Relaxed structures: Cmcm V2B3(010) on Fd-3m ZnGa2O4(100)

4 cells of V2B3(010) on 1 of ZnGa2O4(100), with [100] along [011]; the film is strained by −0.9% and −2.6% in the plane and +0.7% along its normal. The learned potential PET-MAD placed the film on the substrate, for up to three pairs of terminations. DFT then relaxed up to 6 Å on each side of the interface, with the rest of the substrate held and the rest of the film rigid, and the same atoms of each slab alone.

The interface (48 B, 18 Ga, 36 O, 32 V and 9 Zn atoms), relaxed in r2SCAN+rVV10:
143
Lattice="5.8848 0 0 0 5.8848 0 0 0 50.4" pbc="T T F"
O 1.332 3.342 6.536
O 4.409 5.254 6.924
Ga 5.814 4.226 7.007
Zn 2.412 2.984 8.003
Ga 4.343 5.882 8.725
O 5.83 1.241 8.853
O 2.846 1.336 8.942
O 0.041 4.487 8.94
O 2.821 4.586 9.079
Ga 1.335 0.024 9.169
Zn 5.871 2.815 10.006
O 4.246 0.009 10.885
O 1.597 0.03 11.047
Ga 2.969 1.47 11.037
Ga 2.954 4.426 11.037
O 1.618 2.926 11.121
O 4.271 2.94 11.121
Zn 5.804 0 12.082
O 2.942 1.605 13.016
O 2.942 4.279 13.016
Ga 1.471 2.942 13.111
Ga 4.414 2.942 13.111
O 0 1.605 13.206
O 0 4.279 13.206
Zn 2.942 0 14.151
O 1.337 2.942 15.097
O 4.548 2.942 15.097
Ga 0 1.471 15.192
Ga 0 4.414 15.192
O 1.337 0 15.287
O 4.548 0 15.287
Zn 2.942 2.942 16.232
O 0 1.337 17.177
O 0 4.548 17.177
Ga 1.471 0 17.272
Ga 4.414 0 17.272
O 2.942 1.337 17.367
O 2.942 4.548 17.367
Zn 0 2.942 18.313
O 1.605 0 19.258
O 4.279 0 19.258
Ga 2.942 1.471 19.353
O 1.605 2.942 19.448
O 4.279 2.942 19.448
Ga 2.942 4.414 19.353
Zn 0 5.883 20.397
O 2.942 1.628 21.306
O 2.942 4.253 21.307
Ga 1.463 2.941 21.461
Ga 4.421 2.941 21.46
O 0 1.591 21.556
O 0 4.29 21.556
Zn 2.943 5.883 22.287
O 1.355 2.939 23.431
O 4.529 2.939 23.43
Ga 5.882 1.452 23.555
Ga 5.882 4.427 23.555
O 1.426 5.881 23.609
O 4.46 5.881 23.609
Zn 2.942 2.938 24.746
Ga 2.936 5.878 24.991
O 0.005 1.477 25.458
O 0.005 4.394 25.458
V 0.036 1.454 27.11
V 0.036 4.413 27.11
V 2.978 1.487 27.206
V 2.978 4.379 27.206
B 1.508 2.933 27.908
B 4.452 2.933 27.911
B 1.517 5.875 27.908
B 4.443 5.875 27.91
B 1.523 1.46 28.811
B 4.438 1.46 28.81
B 1.523 4.405 28.811
B 4.438 4.405 28.81
V 0.038 2.933 29.7
V 2.98 2.933 29.714
V 0.038 5.875 29.702
V 2.98 5.875 29.712
B 1.508 1.461 30.559
B 4.454 1.461 30.558
B 1.508 4.404 30.559
B 4.454 4.404 30.558
B 1.51 2.933 31.434
B 4.452 2.933 31.434
B 1.511 5.875 31.435
B 4.451 5.875 31.435
V 0.039 1.462 32.297
V 2.982 1.462 32.297
V 0.039 4.404 32.297
V 2.982 4.404 32.297
B 1.51 2.932 33.163
B 4.452 2.932 33.163
B 1.51 5.875 33.163
B 4.452 5.875 33.163
B 1.509 1.461 34.106
B 4.451 1.461 34.106
B 1.509 4.403 34.106
B 4.451 4.403 34.106
V 0.038 2.932 34.789
V 2.981 2.932 34.789
V 0.038 5.874 34.789
V 2.981 5.874 34.789
V 1.508 1.461 36.431
V 4.451 1.461 36.431
V 1.508 4.403 36.431
V 4.451 4.403 36.431
B 0.037 2.932 37.113
B 2.979 2.932 37.113
B 0.037 5.874 37.113
B 2.979 5.874 37.113
B 0.038 1.461 38.056
B 2.981 1.461 38.056
B 0.038 4.403 38.056
B 2.981 4.403 38.056
V 1.509 2.933 38.923
V 4.452 2.933 38.923
V 1.509 5.875 38.923
V 4.452 5.875 38.923
B 0.038 1.462 39.788
B 2.981 1.462 39.788
B 0.038 4.404 39.788
B 2.981 4.404 39.788
B 0.038 2.933 40.653
B 2.981 2.933 40.653
B 0.038 5.875 40.653
B 2.981 5.875 40.653
V 1.51 1.462 41.48
V 4.452 1.462 41.48
V 1.51 4.404 41.48
V 4.452 4.404 41.48
B 0.037 2.932 42.39
B 2.98 2.932 42.39
B 0.037 5.875 42.39
B 2.98 5.875 42.39
B 0.036 1.459 43.363
B 2.979 1.459 43.363
B 0.036 4.401 43.363
B 2.979 4.401 43.363
V 1.507 2.932 43.895
V 4.45 2.932 43.895
V 1.507 5.875 43.895
V 4.45 5.875 43.895

The strained slab of Cmcm V2B3(010) alone (48 B and 32 V atoms), relaxed in r2SCAN+rVV10:
80
Lattice="5.8848 0 0 0 5.8848 0 0 0 30.24" pbc="T T F"
V 0.031 1.452 6.779
V 2.973 1.452 6.779
V 0.031 4.395 6.779
V 2.973 4.395 6.779
B 1.502 2.923 7.363
B 4.444 2.923 7.363
B 1.502 5.866 7.363
B 4.444 5.866 7.363
B 1.502 1.452 8.308
B 4.444 1.452 8.308
B 1.502 4.395 8.308
B 4.444 4.395 8.308
V 0.031 2.923 9.212
V 2.974 2.923 9.212
V 0.031 5.866 9.212
V 2.974 5.866 9.212
B 1.502 1.452 10.063
B 4.445 1.452 10.063
B 1.502 4.395 10.063
B 4.445 4.395 10.063
B 1.502 2.923 10.936
B 4.445 2.923 10.936
B 1.502 5.866 10.936
B 4.445 5.866 10.936
V 0.031 1.452 11.804
V 2.974 1.452 11.804
V 0.031 4.395 11.804
V 2.974 4.395 11.804
B 1.502 2.923 12.67
B 4.444 2.923 12.67
B 1.502 5.865 12.67
B 4.444 5.865 12.67
B 1.501 1.451 13.613
B 4.443 1.451 13.613
B 1.501 4.394 13.613
B 4.443 4.394 13.613
V 0.03 2.923 14.296
V 2.973 2.923 14.296
V 0.03 5.865 14.296
V 2.973 5.865 14.296
V 1.501 1.452 15.938
V 4.443 1.452 15.938
V 1.501 4.394 15.938
V 4.443 4.394 15.938
B 0.029 2.923 16.62
B 2.972 2.923 16.62
B 0.029 5.865 16.62
B 2.972 5.865 16.62
B 0.03 1.452 17.564
B 2.973 1.452 17.564
B 0.03 4.394 17.564
B 2.973 4.394 17.564
V 1.502 2.924 18.43
V 4.444 2.924 18.43
V 1.502 5.866 18.43
V 4.444 5.866 18.43
B 0.03 1.453 19.295
B 2.973 1.453 19.295
B 0.03 4.395 19.295
B 2.973 4.395 19.295
B 0.03 2.924 20.16
B 2.973 2.924 20.16
B 0.03 5.866 20.16
B 2.973 5.866 20.16
V 1.502 1.452 20.987
V 4.444 1.452 20.987
V 1.502 4.395 20.987
V 4.444 4.395 20.987
B 0.029 2.923 21.898
B 2.972 2.923 21.898
B 0.029 5.865 21.898
B 2.972 5.865 21.898
B 0.028 1.45 22.871
B 2.971 1.45 22.871
B 0.028 4.392 22.871
B 2.971 4.392 22.871
V 1.499 2.923 23.403
V 4.442 2.923 23.403
V 1.499 5.865 23.403
V 4.442 5.865 23.403

The interface (48 B, 18 Ga, 36 O, 32 V and 9 Zn atoms), relaxed in r2SCAN+rVV10:
143
Lattice="5.8848 0 0 0 5.8848 0 0 0 50.4" pbc="T T F"
O 1.43 2.676 6.511
O 4.224 3.878 6.53
Ga 5.842 3.439 6.874
Zn 2.922 2.997 7.567
O 0.058 4.543 8.62
O 5.827 1.24 8.669
O 2.95 1.308 8.793
Ga 4.431 5.833 8.817
Ga 1.42 0.058 8.871
O 2.896 4.616 8.875
Zn 0.006 2.873 9.798
O 1.605 0.027 10.805
Ga 2.963 1.48 10.829
Ga 2.927 4.418 10.848
O 4.273 5.873 10.776
O 1.61 2.937 10.927
O 4.279 2.945 10.923
Zn 5.872 0.001 11.912
O 2.942 1.605 12.824
O 2.942 4.279 12.824
Ga 1.471 2.942 12.919
Ga 4.414 2.942 12.919
O 0 1.605 13.014
O 0 4.279 13.014
Zn 2.942 0 13.96
O 1.337 2.942 14.905
O 4.548 2.942 14.905
Ga 0 1.471 15
Ga 0 4.414 15
O 1.337 0 15.095
O 4.548 0 15.095
Zn 2.942 2.942 16.04
O 0 1.337 16.986
O 0 4.548 16.986
Ga 1.471 0 17.081
Ga 4.414 0 17.081
O 2.942 1.337 17.175
O 2.942 4.548 17.175
Zn 0 2.942 18.121
O 1.605 0 19.066
O 4.279 0 19.066
Ga 2.942 1.471 19.161
Ga 2.942 4.414 19.161
O 1.605 2.942 19.256
O 4.279 2.942 19.256
Zn 0.001 0.027 20.19
O 2.944 1.603 21.155
Ga 1.473 2.924 21.236
Ga 4.407 2.938 21.229
O 2.943 4.271 21.15
O 5.876 1.619 21.34
O 0.009 4.266 21.261
Zn 3.021 5.878 22.315
O 1.276 2.968 23.238
Ga 5.879 4.48 23.174
Ga 5.822 1.464 23.338
O 4.555 2.994 23.253
O 1.358 0.002 23.399
O 4.649 5.869 23.366
Zn 2.914 3.035 24.366
Ga 1.64 0.277 25.329
O 3.243 1.382 25.363
O 2.378 4.411 25.618
V 3.547 1.432 27.144
V 0.696 4.343 27.228
V 0.532 1.424 27.294
V 3.429 4.366 27.257
B 4.989 2.93 27.895
B 4.989 5.793 27.896
B 2.056 2.841 27.972
B 2.058 5.882 27.969
B 3.537 2.901 28.843
B 0.574 5.824 28.83
B 3.536 5.828 28.837
B 0.574 2.903 28.851
V 2.057 1.42 29.73
V 5.002 1.422 29.731
V 2.055 4.36 29.736
V 5.001 4.361 29.748
B 0.584 2.894 30.593
B 3.53 2.889 30.592
B 0.584 5.831 30.586
B 3.53 5.834 30.589
B 2.058 2.892 31.465
B 4.998 2.89 31.467
B 2.057 5.832 31.463
B 4.999 5.835 31.464
V 0.586 1.421 32.329
V 3.528 1.421 32.329
V 0.586 4.363 32.329
V 3.528 4.363 32.329
B 2.056 2.891 33.195
B 4.999 2.891 33.195
B 2.056 5.833 33.195
B 4.999 5.833 33.195
B 0.585 2.89 34.138
B 3.527 2.89 34.138
B 0.585 5.833 34.138
B 3.527 5.833 34.138
V 2.056 1.42 34.821
V 4.999 1.42 34.821
V 2.056 4.362 34.821
V 4.999 4.362 34.821
V 0.585 2.89 36.463
V 3.527 2.89 36.463
V 0.585 5.832 36.463
V 3.527 5.832 36.463
B 2.056 1.419 37.145
B 4.998 1.419 37.145
B 2.056 4.361 37.145
B 4.998 4.361 37.145
B 0.585 1.42 38.088
B 3.528 1.42 38.088
B 0.585 4.362 38.088
B 3.528 4.362 38.088
V 2.057 2.891 38.955
V 4.999 2.891 38.955
V 2.057 5.833 38.955
V 4.999 5.833 38.955
B 0.586 1.42 39.82
B 3.528 1.42 39.82
B 0.586 4.362 39.82
B 3.528 4.362 39.82
B 2.057 1.42 40.684
B 4.999 1.42 40.684
B 2.057 4.362 40.684
B 4.999 4.362 40.684
V 0.586 2.891 41.512
V 3.528 2.891 41.512
V 0.586 5.834 41.512
V 3.528 5.834 41.512
B 2.057 1.419 42.422
B 4.999 1.419 42.422
B 2.057 4.361 42.422
B 4.999 4.361 42.422
B 0.583 1.417 43.395
B 3.526 1.417 43.395
B 0.583 4.36 43.395
B 3.526 4.36 43.395
V 2.057 2.889 43.927
V 4.999 2.889 43.927
V 2.057 5.831 43.927
V 4.999 5.831 43.927
